Relaxed structures: amorphous Si15Se71S14

A learned potential made each cell by melting and quenching, and DFT then relaxed it at 0 K.

A cell of the glass, with its volume free (14 S, 71 Se and 15 Si atoms), relaxed in r2SCAN+rVV10:
100
Lattice="14.4944 0 0 0 14.4944 0 0 0 14.4944" pbc="T T T"
Se 12.251 10.516 0.021
Se 8.044 8.009 0.185
Se 9.052 1.938 0.372
Se 13.854 8.76 0.445
Se 6.924 2.883 0.498
Se 11.228 6.251 0.876
Se 0.659 6.124 1.027
Se 11.901 13.901 0.958
Se 7.497 12.469 1.175
Se 0.883 12.255 1.412
Se 13.142 4.996 1.462
Se 9.224 10.961 1.524
Si 13.106 11.997 1.505
S 2.868 2.792 1.831
S 5.415 9.194 2.099
Si 7.322 8.18 2.341
Se 4.552 3.975 2.808
Se 11.21 2.492 3.029
Si 11.778 0.265 3.058
Se 7.243 6.041 3.134
Se 8.752 9.595 3.447
Se 12.647 11.395 3.686
Se 11.651 7.631 3.858
Se 2.706 7.225 4.02
Si 5.155 10.06 4.017
Se 13.709 0.498 4.216
Se 2.958 10.615 4.259
Se 10.052 13.93 4.31
Se 3.174 14.385 4.264
Si 3.264 5.024 4.396
S 6.042 11.969 4.407
Se 13.841 7.388 4.537
Se 14.444 12.701 4.454
Se 1.418 3.675 4.624
Se 10.573 5.612 4.637
Si 9.833 1.677 4.667
S 7.761 2.233 4.732
Si 4.064 12.447 5.057
Se 8.473 6.411 5.177
Se 5.992 8.635 5.601
Si 4.072 7.409 5.836
S 4.488 5.338 6.136
Se 14.014 8.925 6.357
Si 3.068 0.265 6.52
S 10.43 2.436 6.573
Si 8.303 2.479 6.789
Se 0.868 4.361 6.838
Se 10.429 9.523 7.023
Se 8.531 10.823 7.102
S 1.109 0.74 7.207
Se 4.162 2.158 7.153
Se 3.943 12.807 7.308
S 3.052 8.486 7.382
Si 2.007 2.614 7.788
Se 11.511 6.122 7.807
Se 7.398 4.252 7.875
Se 9.614 7.422 7.926
Se 7.597 0.767 8.159
Se 0.225 7.659 8.171
Se 0.684 11.397 8.649
Se 6.313 7.614 8.678
Se 12.932 11.677 8.705
Si 4.201 8.272 9.183
Se 7.92 11.3 9.335
Si 7.504 2.606 9.5
Se 12.8 7.175 9.492
Se 2.19 3.082 10.008
Se 9.338 13.039 10.038
Se 0.443 4.639 10.124
Se 14.492 0.097 10.215
Se 1.643 12.976 10.27
Se 4.639 0.53 10.413
Se 3.996 10.172 10.43
Se 11.832 10.372 10.408
Se 9.405 3.374 10.498
S 3.218 6.902 10.53
Se 5.802 2.551 11.003
Se 6.785 7.031 11.002
Se 13.053 3.527 11.125
Se 10.43 1.481 11.499
S 0.588 9.152 11.453
Se 8.672 8.244 11.558
Si 2.662 8.691 11.564
Se 10.595 6.849 11.655
Se 10.752 12.018 11.659
S 6.445 12.462 12.242
Se 13.477 0.17 12.341
Se 4.619 13.827 12.359
Se 14.071 2.385 12.911
Se 8.903 0.518 12.974
Se 1.023 5.406 13.259
Se 3.245 4.731 13.422
Se 10.384 5.286 13.388
S 6.858 4.51 13.472
Si 0.942 9.637 13.511
Se 1.014 11.917 13.548
S 2.904 8.733 13.691
Se 6.103 11.361 14.07
Se 6.264 6.476 14.255
S 3.321 2.714 14.359

A cell of the glass, with its volume free (14 S, 71 Se and 15 Si atoms), relaxed in r2SCAN+rVV10:
100
Lattice="14.5169 0 0 0 14.5169 0 0 0 14.5169" pbc="T T T"
S 9.878 4.396 0.23
Si 11.912 13.464 0.206
S 9.877 12.844 0.372
Se 1.505 9.478 1.003
S 9.192 7.467 1.067
S 6.597 5.066 1.249
Se 3.373 12.942 1.186
S 12.419 0.72 1.272
S 0.232 5.939 1.437
Si 3.46 10.658 1.351
S 12.937 12.035 1.418
Si 8.673 5.468 1.643
Se 1.271 2.611 2.138
S 8.326 1.796 2.187
Se 12.583 8.481 2.341
Se 1.788 4.885 2.523
Se 7.285 10.049 2.461
Si 13.251 13.784 2.611
Se 12.915 6.177 2.707
Se 5.628 5.723 3.141
S 0.771 13.976 3.182
Se 9.939 2.765 3.269
Se 6.926 0.755 3.541
Se 3.85 10.114 3.529
Se 9.365 10.318 3.477
Se 5.816 11.443 3.738
Se 9.209 4.973 3.806
Se 8.211 13.353 4.039
Se 4.971 3.768 4.259
Se 12.801 9.699 4.308
Se 0.494 10.523 4.582
Se 12.275 13.987 4.672
Se 9.748 8.717 5.103
Si 14.464 14.498 5.105
Se 2.794 1.351 5.414
Se 14.494 5.727 5.54
Se 0.518 2.152 5.571
Se 12.086 3.229 5.827
Se 5.343 7.641 5.794
Se 6.567 3.201 5.902
Se 8.041 13.281 6.438
Se 12.634 6.791 6.56
Se 4.201 12.798 6.727
Se 10.428 1.774 6.754
Se 0.686 9.668 6.776
S 0.596 13.346 6.769
Se 9.944 12.086 6.979
Si 2.521 14.278 7.021
Se 7.053 6.652 7.054
Se 9.298 9.854 7.198
Se 4.194 9.059 7.297
Si 12.294 4.767 7.549
Se 1.229 5.217 7.49
Se 13.008 10.146 7.521
Se 6.076 4.621 7.704
Se 10.422 4.858 8.839
Si 10.195 2.581 8.86
Se 14.077 4.208 8.878
Se 2.686 0.765 9.073
Se 3.706 7.643 9.146
Se 6.739 9.9 9.073
Se 4.792 12.287 9.177
Se 12.76 11.763 9.265
Se 8.136 1.859 9.46
Se 1.411 7.891 9.459
Se 12.432 8.1 10.079
Se 2.745 13.156 10.065
Se 1.456 10.178 10.197
Se 8.858 9.811 10.262
S 11.343 1.658 10.425
Si 12.766 10.213 10.95
Si 9.443 0.914 11.094
Se 5.589 10.476 11.103
Se 5.989 5.949 11.182
Se 9.118 13.177 11.226
Se 5.69 0.624 11.258
S 3.701 3.446 11.297
Se 3.887 5.523 12.104
S 9.522 6.875 12.124
Si 11.359 7.947 12.076
Se 0.186 10.318 12.171
Si 5.409 2.644 12.304
Se 7.106 4.215 12.347
Se 7.683 10.133 12.303
Se 12.433 13.61 12.513
Se 11.131 10.191 12.579
Se 0.167 14.241 12.779
Se 0.047 2.109 12.959
S 9.042 1.407 13.153
Se 3.316 13.204 13.324
Si 8.711 13.819 13.389
Si 5.24 14.441 13.373
Se 2.248 8.214 13.657
Se 12.445 6.859 13.756
Si 10.242 6.368 14.078
Se 1.872 2.408 14.359
Se 6.78 13.122 14.393
Se 5.226 1.94 14.473
Se 4.369 7.678 14.465
Se 5.142 9.919 14.468

A cell of the glass, with its volume free (14 S, 71 Se and 15 Si atoms), relaxed in r2SCAN+rVV10:
100
Lattice="14.5006 0 0 0 14.5006 0 0 0 14.5006" pbc="T T T"
Si 5.772 1.222 0.355
Se 13.813 1.37 0.416
Se 9.508 13.887 0.387
Se 3.543 1.757 0.45
Se 12.957 10.995 0.6
Se 2.612 7.402 0.733
Se 3.576 4.024 0.974
Se 5.977 13.511 0.986
Si 11.707 9.208 1.216
Se 9.633 10.208 1.321
Se 13.929 5.151 1.55
Si 12.086 6.451 1.645
Se 2.933 9.518 1.655
Se 11.379 14.223 1.775
Se 7.143 2.157 1.939
Se 6.224 9.166 1.899
Si 7.864 14.474 1.874
Se 8.374 8.29 2.013
Se 10.915 3.014 2.193
Se 10.231 5.295 2.306
Se 14.469 1.774 2.658
S 6.655 5.579 2.709
Si 13.016 3.547 2.925
S 12.157 8.13 3
Se 4.607 6.224 3.275
Se 3.485 4.184 3.391
Se 1.308 9.105 3.428
Si 10.637 13.223 3.693
S 3.158 0.71 4.036
Se 8.412 13.738 3.952
Se 10.82 10.93 4.066
Se 5.051 12.284 4.093
Se 0.469 12.564 4.254
Se 7.515 4.602 4.492
Se 1.715 10.641 5.047
S 11.927 14.226 5.033
Se 12.815 4.228 5.098
Se 0.268 5.588 5.229
Si 1.7 14.19 5.244
Si 4.435 14.114 5.344
Se 8.801 6.193 5.554
Se 7.656 10.496 5.592
Se 5.281 10.753 5.842
Se 0.177 1.196 6.004
Se 13.933 7.597 6.107
Se 6.2 0.767 6.209
Se 12.058 10.787 6.159
Se 3.383 7.1 6.269
Si 11.593 12.898 6.699
Se 3.086 4.842 6.829
S 2.995 13.471 6.798
Se 7.134 7.11 7.01
S 9.575 13.314 7.306
Se 9.069 2.816 7.418
Se 8.032 9.215 7.479
Se 1.657 2.08 7.677
Se 5.281 4.202 7.735
Se 11.264 2.076 7.868
Se 2.498 8.43 8.003
Se 5.209 1.933 8.076
Se 0.263 7.633 8.277
S 12.613 13.501 8.458
Si 10.716 0.021 8.657
Se 0.153 3.287 8.94
S 7.004 12.704 8.935
Se 9.694 6.146 9.029
Se 11.923 5.696 9.214
Se 8.607 4.038 9.328
Se 1.124 11.812 9.486
Se 9.927 10.902 10.284
Se 13.851 1.665 10.461
Se 4.607 10.379 10.46
Si 8.528 12.71 10.452
Si 5.702 12.376 10.579
Se 9.669 0.196 10.655
Se 2.073 5.781 10.829
S 4.044 13.707 10.756
Si 2.937 11.875 10.881
S 5.437 4.438 11.304
Se 7.416 7.626 11.531
Si 0.121 11.534 11.51
Se 12.225 5.326 11.643
S 13.407 9.774 11.622
S 2.123 7.825 11.734
S 0.958 1.56 11.943
Se 3.312 4.345 12.141
Se 13.059 13.073 12.184
Se 7.195 12.553 12.298
Se 10.113 5.036 12.43
Se 10.024 10.683 12.67
Se 6.733 1.486 12.79
Se 9.335 7.305 12.783
Si 12.263 11.063 12.893
Se 1.94 11.532 12.893
Se 6.661 3.876 12.985
Se 5.619 7.416 13.054
Se 0.363 2.973 13.518
Se 0.95 7.702 13.582
Se 5.744 9.516 14.111
S 11.949 7.599 14.338

A cell of the glass, with its volume free (14 S, 71 Se and 15 Si atoms), relaxed in r2SCAN+rVV10:
100
Lattice="14.5657 0 0 0 14.5657 0 0 0 14.5657" pbc="T T T"
Se 7.52 1.101 0.136
Se 11.758 4.682 0.126
Se 3.698 13.718 0.282
Se 7.327 9.933 0.693
Si 4.987 5.321 0.756
S 6.952 4.537 1.112
Se 12.613 6.591 1.217
Se 14.34 11.534 1.446
S 7.966 0.96 2.317
Se 12.604 0.075 2.361
Se 8.88 9.767 2.524
Se 0.198 13.562 2.482
Se 4.554 10.937 2.63
Se 3.958 5.53 2.787
Se 14.008 3.498 2.863
Se 1.261 8.375 2.895
Se 1.708 2.974 3.003
Si 7.269 5.484 3.016
Se 13.966 9.783 3.03
Se 10.259 4.118 3.125
Se 9.384 6.353 3.06
Se 6.453 14.275 3.213
Se 4.374 0.988 3.324
Se 5.691 7.115 3.299
S 2.835 12.125 3.471
Se 7.967 11.424 3.871
Se 12.941 1.698 3.971
Se 5.92 10.456 4.508
S 7.011 4.097 4.645
Se 2.784 8.762 4.662
Se 3.482 13.85 4.652
Si 9.075 3.706 5.032
Se 13.014 6.535 5.184
Se 1.695 3.807 5.321
Se 8.998 1.462 5.511
Se 10.926 9.7 5.555
S 3.536 3.478 6.35
Se 2.009 7.362 6.368
Se 12.137 4.77 6.488
Si 12.532 8.353 6.494
S 14.157 9.746 6.618
Se 11.021 1.255 6.681
Se 9.833 5.079 6.711
Se 5.497 0.547 7.077
Se 7.873 8.374 7.33
Se 3.404 1.522 7.481
Si 9.983 9.21 7.572
Se 4.473 10.39 7.551
S 1.048 8.841 7.74
Se 0.299 13.227 7.936
S 6.261 11.596 8.07
Se 13.954 2.241 8.167
S 7.307 3.392 8.29
Se 11.579 7.849 8.497
Si 6.669 1.419 8.82
Se 4.117 6.037 8.845
Si 7.535 10.066 8.842
Si 10.283 1.068 8.853
Se 0.169 5.607 8.945
Se 9.621 10.983 8.971
Se 8.352 14.445 9.019
Si 13.797 0.223 9.216
Se 3.975 9.357 9.612
Se 11.702 14.136 9.836
S 10.461 2.914 9.927
Si 0.157 3.509 9.906
Si 2.218 5.417 9.932
Si 8.464 3.662 10.047
Si 1.328 13.073 9.966
Se 3.597 13.186 9.967
S 2.229 3.325 10.379
Se 8.646 5.93 10.475
S 5.629 1.56 10.666
Se 5.282 5.196 10.751
Se 6.834 9.34 10.894
Si 3.245 11.127 10.891
S 0.395 0.128 10.996
Se 0.972 11.08 11.013
Se 10.812 5.932 11.323
Se 7.365 2.493 11.735
Se 13.417 3.221 11.77
Se 2.128 6.749 11.807
Se 9.004 9.499 12.016
Si 4.066 5.888 12.6
S 12.573 9.497 12.701
Se 4.362 10.686 12.839
Se 9.852 13.484 12.751
Se 2.746 0.535 13.284
Se 9.912 5.241 13.447
Se 0.494 3.443 13.482
Se 14.498 9.12 13.705
Se 3.99 3.934 13.818
Se 8.344 8.301 13.886
Se 7.785 13.505 13.853
Se 4.877 7.304 14.182
Se 11.497 12.671 14.222
Se 14.465 6.856 14.326
Se 11.269 10.326 14.275
Se 0.768 1.373 14.449
Se 2.813 11.572 14.386

A cell of the glass, with its volume free (14 S, 71 Se and 15 Si atoms), relaxed in r2SCAN+rVV10:
100
Lattice="14.5028 0 0 0 14.5028 0 0 0 14.5028" pbc="T T T"
Si 3.819 6.376 0.022
Si 5.742 8.846 0.006
Si 12.911 0.642 0.1
S 13.746 5.386 0.067
Si 11.371 9.123 0.192
Si 8.9 10.379 0.524
Si 1.273 5.458 0.703
Se 4.538 10.679 0.658
S 8.812 0.762 0.82
Se 13.544 8.983 0.847
Se 2.709 13.832 0.946
Se 3.516 1.547 1.068
Se 7.179 2.254 1.077
Se 5.538 5.502 1.206
Se 2.228 7.453 1.31
Se 13.261 13.329 1.445
Se 7.881 12.079 1.638
Se 12.185 2.141 1.66
S 9.854 8.839 1.687
Se 6.102 7.689 1.979
Se 6.017 10.894 2.495
Se 1.63 4.674 2.783
Se 9.424 3.882 2.929
Si 12.343 0.248 2.977
Se 0.987 2.372 3.092
Se 1.581 11.288 3.284
Se 13.788 11.106 3.846
S 7.998 5.18 3.883
Se 10.405 13.93 3.857
S 2.097 13.274 4.071
Se 7.223 0.753 4.193
Se 11.248 3.607 4.543
Se 11.309 7.207 4.454
Se 13.631 7.545 4.593
Se 5.681 2.406 4.739
Se 13.505 0.591 4.89
Se 2.279 2.116 4.989
Se 4.214 9.876 5.414
Se 7.011 4.151 5.609
Se 13.805 9.624 5.642
Se 4.967 7.634 5.651
Se 7.622 11.801 5.689
Si 11.548 14.364 5.798
Se 10.905 5.435 5.937
Se 2.131 6.05 6.037
Se 7.708 14.062 6.209
Se 1.983 12.95 6.285
Se 0.14 4.825 6.417
Se 5.706 10.97 6.828
Se 0.929 2.703 6.907
S 11.807 12.534 6.857
Se 10.805 1.572 7.145
Se 4.009 13.777 7.147
Se 9.83 9.633 7.555
S 4.755 7.4 7.847
Se 3.909 3.094 7.958
Si 2.638 7.085 8.022
S 1.578 8.925 8.35
Se 8.257 6.321 8.35
Se 10.274 7.509 8.43
Se 3.358 0.917 8.693
Se 14.152 7.845 8.675
Se 6.078 3.351 8.794
Si 11.926 13.245 8.874
Se 10.321 0.318 9.134
Se 0.774 12.242 9.302
Se 9.389 10.931 9.441
Se 13.927 14.2 9.466
S 2.499 6.035 9.884
Se 4.36 10.548 9.986
Se 5.261 12.718 10.075
Se 7.101 7.121 10.267
Se 11.539 11.486 10.261
Se 11.742 5.214 10.375
Si 0.505 6.6 10.436
Se 14.057 4.553 10.579
Se 5.259 4.109 10.942
Se 10.588 3.396 11.057
Si 1.677 12.355 11.393
S 2.934 10.66 11.7
Se 8.173 1.099 11.782
S 2.557 14.263 11.825
Se 8.172 6.2 12.046
Se 8.312 13.198 12.033
Se 7.064 4.017 12.301
Se 0.646 7.98 12.272
Se 6.049 12.828 12.292
Se 11.449 0.16 12.915
Se 11.353 7.52 13.045
S 4.631 7.715 13.07
Se 0.264 12.17 13.178
Se 7.613 9.483 13.371
Si 9.651 1.456 13.494
Se 10.211 3.676 13.461
Si 1.384 14.132 13.607
S 0.194 1.406 13.702
S 2.635 4.83 13.656
Si 13.517 7.351 13.73
Se 10.717 11.171 13.914
Se 5.366 1.76 14.143

A cell of the glass, with its volume free (14 S, 71 Se and 15 Si atoms), relaxed in r2SCAN+rVV10:
100
Lattice="14.4679 0 0 0 14.4679 0 0 0 14.4679" pbc="T T T"
Se 3.353 11.86 0.002
Se 2.63 3.015 0.327
Se 12.191 9.574 0.484
Se 1.077 11.616 0.582
Se 4.429 9.898 0.7
S 6.088 2.575 0.812
Se 14.427 5.789 0.945
Se 10.167 8.78 1.299
Se 9.034 4.789 1.618
Si 7.02 5.858 1.587
Se 9.179 10.925 1.605
Se 1.18 7.666 1.666
Se 6.053 13.59 1.807
Se 9.171 0.943 1.946
S 7.136 7.911 2.147
Si 6.936 1.151 2.196
Se 3.68 14.13 2.3
Se 11.635 13.162 2.398
Se 0.414 4.108 2.481
Se 0.774 12.789 2.552
Se 12.708 0.838 2.698
Se 5.487 4.915 3.018
Se 14.106 8.763 3.048
S 3.358 1.661 3.12
Se 12.996 4.427 3.983
Si 8.925 0.824 4.216
Si 6.536 7.565 4.183
Se 1.228 11.201 4.333
Se 6.821 1.651 4.449
S 4.483 8.096 4.466
S 5.104 11.578 4.453
Si 11.12 12.66 4.576
Se 11.546 10.43 4.672
Se 6.961 5.435 4.815
Si 12.195 1.259 4.887
Se 8.919 13.13 5.027
Se 14.388 7.626 5.13
S 10.26 2.098 5.288
Se 2.984 1.568 5.358
Se 7.581 9.11 5.487
Si 5.39 9.739 5.464
Se 13.597 2.909 5.658
Se 1.953 12.747 5.958
Se 12.584 13.744 5.969
Se 4.34 3.253 6.279
Si 4.132 12.146 6.252
Se 1.273 8.893 6.528
Se 10.593 7.551 6.65
Se 3.122 5.176 6.8
Se 10.887 9.852 6.926
S 5.07 13.79 7.228
Se 12.512 6.506 7.531
Se 4.468 10.21 7.494
Se 14.16 10.101 7.9
Se 8.542 5.353 7.996
Se 7.664 3.228 8.246
Se 7.757 11.369 8.296
Se 9.584 12.857 8.412
Se 6.615 6.64 8.475
Se 0.297 0.22 8.722
Se 12.63 1.097 8.752
Si 6.097 12.83 8.858
Se 2.948 4.968 9.176
Se 1.357 11.116 9.331
Se 0.749 5.585 9.669
Se 11.939 6.126 9.798
Se 3.324 1.133 9.889
Se 6.934 0.171 9.97
Se 6.151 3.679 10.127
Se 9.406 8.508 10.173
Se 12.93 2.843 10.337
Se 0.964 7.869 10.266
Se 0.238 12.861 10.293
Se 10.749 12.371 10.417
S 6.614 5.757 10.524
Se 4.652 12.046 10.462
Se 11.708 8.271 10.67
Si 4.877 14.277 10.915
S 9.709 1.442 11.168
Si 11.597 2.02 11.981
Si 10.214 13.996 11.973
Si 2.935 1.56 12.087
Se 8.279 8.286 12.192
Se 9.663 4.88 12.319
Se 3.071 3.783 12.589
Se 1.082 7.883 12.6
S 7.701 10.392 12.619
S 1.053 0.755 12.681
Se 12.214 0.05 12.979
Se 11.334 10.716 13.003
Se 4.629 0.362 13.075
Se 4.598 8.733 13.143
S 3.084 7.142 13.204
Se 11.469 3.8 13.436
Se 8.589 13.45 13.476
S 7.445 2.371 13.729
Si 9.236 11.28 13.8
Si 8.203 4.365 14.003
S 6.52 5.708 13.99
Se 0.509 2.085 14.445
